Relaxed surfaces of CsK2BrB6O10 (Cm)

Miller indices refer to the conventional cell with roughly a = 8.3 Å, b = 10.2 Å, c = 6.7 Å, beta = 106.2°. A slab's termination, or an adsorbate's site, needn't be the most stable one. Unless it was free, the lattice is the bulk crystal's, which may come from another functional.

A (110) slab (12 B, 2 Br, 2 Cs, 4 K and 20 O atoms), relaxed in r2SCAN with the first 19 atoms held:
40
Lattice="6.5688 0 0 -1.1365 6.5738 0 0 0 27.6403" pbc="T T F"
O 5.35 0.296 11.338
B 4.87 5.795 11.851
Br 1.818 2.28 12.106
K 5.136 2.698 12.461
Cs 1.671 5.636 12.652
O 4.8 5.422 13.169
O 5.466 0.835 14.471
B 4.819 6.042 14.491
O -0.365 6.078 14.97
O 4.118 2.689 15.094
B 4.435 1.353 15.203
K 1.39 2.05 15.434
O 3.965 5.157 15.438
B 0.215 4.99 15.544
O 1.567 4.863 15.734
O -0.541 3.894 15.85
O 3.632 0.518 15.927
B 4.574 3.807 15.912
B 2.698 5.676 16.173
O 0.412 2.264 8.484
O 2.189 0.808 8.645
B 0.844 1.002 8.774
O 5.454 4.067 8.826
B 5.781 2.753 8.985
O 6.542 0 9.192
B 1.651 6.265 9.212
K 2.806 3.423 9.311
O 2.989 6.18 9.402
O 0.861 5.214 9.543
O 4.946 1.873 9.603
B -0.585 5.133 9.657
B 5.148 0.478 9.928
O 5.573 4.959 11.003
O 4.18 3.562 17.254
O 2.86 5.505 17.58
B 3.431 4.355 18.157
Br 0.543 0.956 18.333
K 3.825 1.362 18.802
O 3.269 3.989 19.403
Cs 0.237 4.285 19.369

A (010) slab (18 B, 3 Br, 3 Cs, 6 K and 30 O atoms), relaxed in r2SCAN:
60
Lattice="6.6713 0 0 2.238 7.9732 0 0 0 31.4044" pbc="T T F"
O 1.05 1.853 7.518
K 5.346 5.966 8.161
B 7.087 2.452 8.378
O 7.782 5.296 8.527
O 6.299 2.893 9.305
B 1.808 4.784 9.473
O 3.224 4.799 9.549
Cs 8.534 7.835 10.215
Br 2.965 0.345 10.642
B 6.399 3.617 10.597
O 5.349 4.613 10.617
O 7.838 4.204 10.677
B 3.974 4.546 10.679
O 6.249 2.671 11.676
O 3.328 4.397 11.869
B 1.886 4.303 12.062
B 7.144 2.377 12.676
O 7.961 5.44 12.725
O 1.623 3.09 12.808
K 5.176 6.108 13.068
K 4.055 2.038 13.241
O 6.753 1.447 13.594
B 8.291 6.427 13.614
O 2.792 7.106 13.567
B 0.724 0.362 14.334
O 2.149 0.564 14.522
O 7.325 6.771 14.52
O 6.669 0.243 15.702
B 2.837 0.554 15.702
O 4.209 0.669 15.702
Cs 7.507 3.74 15.702
Br 4.18 4.402 15.702
B 7.478 7.611 15.702
O 2.149 0.564 16.883
O 7.325 6.771 16.885
B 0.724 0.362 17.071
O 6.753 1.447 17.81
B 8.291 6.427 17.79
O 2.792 7.106 17.837
K 4.055 2.038 18.163
K 5.176 6.108 18.336
O 1.623 3.09 18.596
B 7.144 2.377 18.728
O 7.961 5.44 18.68
B 1.886 4.303 19.343
O 3.328 4.397 19.535
O 6.249 2.671 19.729
O 7.838 4.204 20.728
B 3.974 4.546 20.725
Br 2.965 0.345 20.762
B 6.399 3.617 20.808
O 5.349 4.613 20.788
Cs 8.534 7.835 21.19
B 1.808 4.784 21.931
O 3.224 4.799 21.855
O 6.299 2.893 22.1
O 7.782 5.296 22.877
B 7.087 2.452 23.027
K 5.346 5.966 23.243
O 1.05 1.853 23.886

A (001) slab (12 B, 2 Br, 2 Cs, 4 K and 20 O atoms), relaxed in r2SCAN with the first 16 atoms held:
40
Lattice="6.5688 0 0 -1.3485 6.4289 0 0 0 27.9597" pbc="T T F"
B 4.435 5.462 12.064
Br 1.818 2.239 12.311
K 5.136 2.497 12.794
K 1.39 5.539 12.794
O 4.118 5.071 13.347
B 4.574 5.633 14.613
O 5.546 0.61 14.684
O -0.541 5.553 14.684
O 4.8 2.608 15.607
O 1.567 5.234 15.607
B 4.87 1.242 15.69
Cs 1.671 2.058 15.706
B 0.215 5.021 15.69
O 3.965 4.882 15.83
B 4.819 3.768 16.494
B 2.698 5.49 16.494
O 1.953 0.563 8.313
O 0.15 2.027 8.313
B 0.659 0.812 8.663
O 4.094 0.076 9.138
Cs 2.783 3.427 9.091
O -0.766 4.023 9.138
B 5.896 2.676 9.239
B 1.409 6.32 9.239
O 5.168 6.364 9.464
B 5.118 0.464 10.087
O 5.21 1.92 10.125
B -0.596 5.105 10.087
O 0.81 5.493 10.125
O 5.474 4.859 11.38
O 3.632 6.355 11.38
O 4.194 0.521 16.6
O -0.352 4.212 16.6
O 4.333 3.45 17.778
O 2.487 4.949 17.778
B 3.25 4.003 18.497
Br 0.575 0.708 18.739
K 3.858 1.096 19.295
K 0.281 4.001 19.295
O 2.917 3.592 19.687

A (100) slab (18 B, 3 Br, 3 Cs, 6 K and 30 O atoms), relaxed in r2SCAN with the first 27 atoms held:
60
Lattice="6.6713 0 0 0 10.1987 0 0 0 29.2266" pbc="T T F"
O 1.011 3.918 12.31
B 1.696 5.099 12.314
O 1.011 6.281 12.31
Br 1.937 0 12.371
B 6.252 3.733 12.479
B 6.252 6.465 12.479
O 5.525 5.099 12.614
Cs 5.269 0 13.063
B 4.092 5.099 13.215
O 6.052 2.949 13.7
O 6.052 7.25 13.7
O 3.929 3.921 14.057
O 3.929 6.278 14.057
B 4.88 2.998 14.391
B 4.88 7.201 14.391
K 1.783 2.413 14.708
K 1.783 7.786 14.708
O 4.525 2.082 15.347
O 4.525 8.116 15.347
O 1.949 0 16.163
B 0.577 0 16.301
O 6.563 1.181 16.297
O 6.563 9.017 16.297
Br 0.818 5.099 16.357
B 5.133 1.366 16.465
B 5.133 8.833 16.465
O 4.406 0 16.6
O 4.399 0 8.161
B 3.067 0 8.381
O 2.362 1.185 8.552
O 2.362 9.014 8.552
O 0.304 0 8.826
B 1.067 1.19 8.988
B 1.067 9.009 8.988
B 5.212 0 9.325
O 0.559 2.25 9.633
O 0.559 7.948 9.633
O 5.149 1.182 10.063
O 5.149 9.016 10.063
B 6.028 2.186 10.372
B 6.028 8.012 10.372
K 3.02 2.686 11.146
K 3.02 7.512 11.146
O 5.671 3.055 11.299
O 5.671 7.143 11.299
O 3.067 5.099 12.132
B 2.969 0 17.236
O 4.952 2.112 17.677
O 4.952 8.087 17.677
Cs 4.181 5.099 17.864
O 2.796 1.183 18.001
O 2.796 9.016 18.001
B 3.78 2.064 18.465
B 3.78 8.135 18.465
K 0.709 2.492 19.003
K 0.709 7.706 19.003
O 3.564 2.832 19.502
O 3.564 7.367 19.502
Br 0.095 0 20.862
Cs 3.44 0 21.155
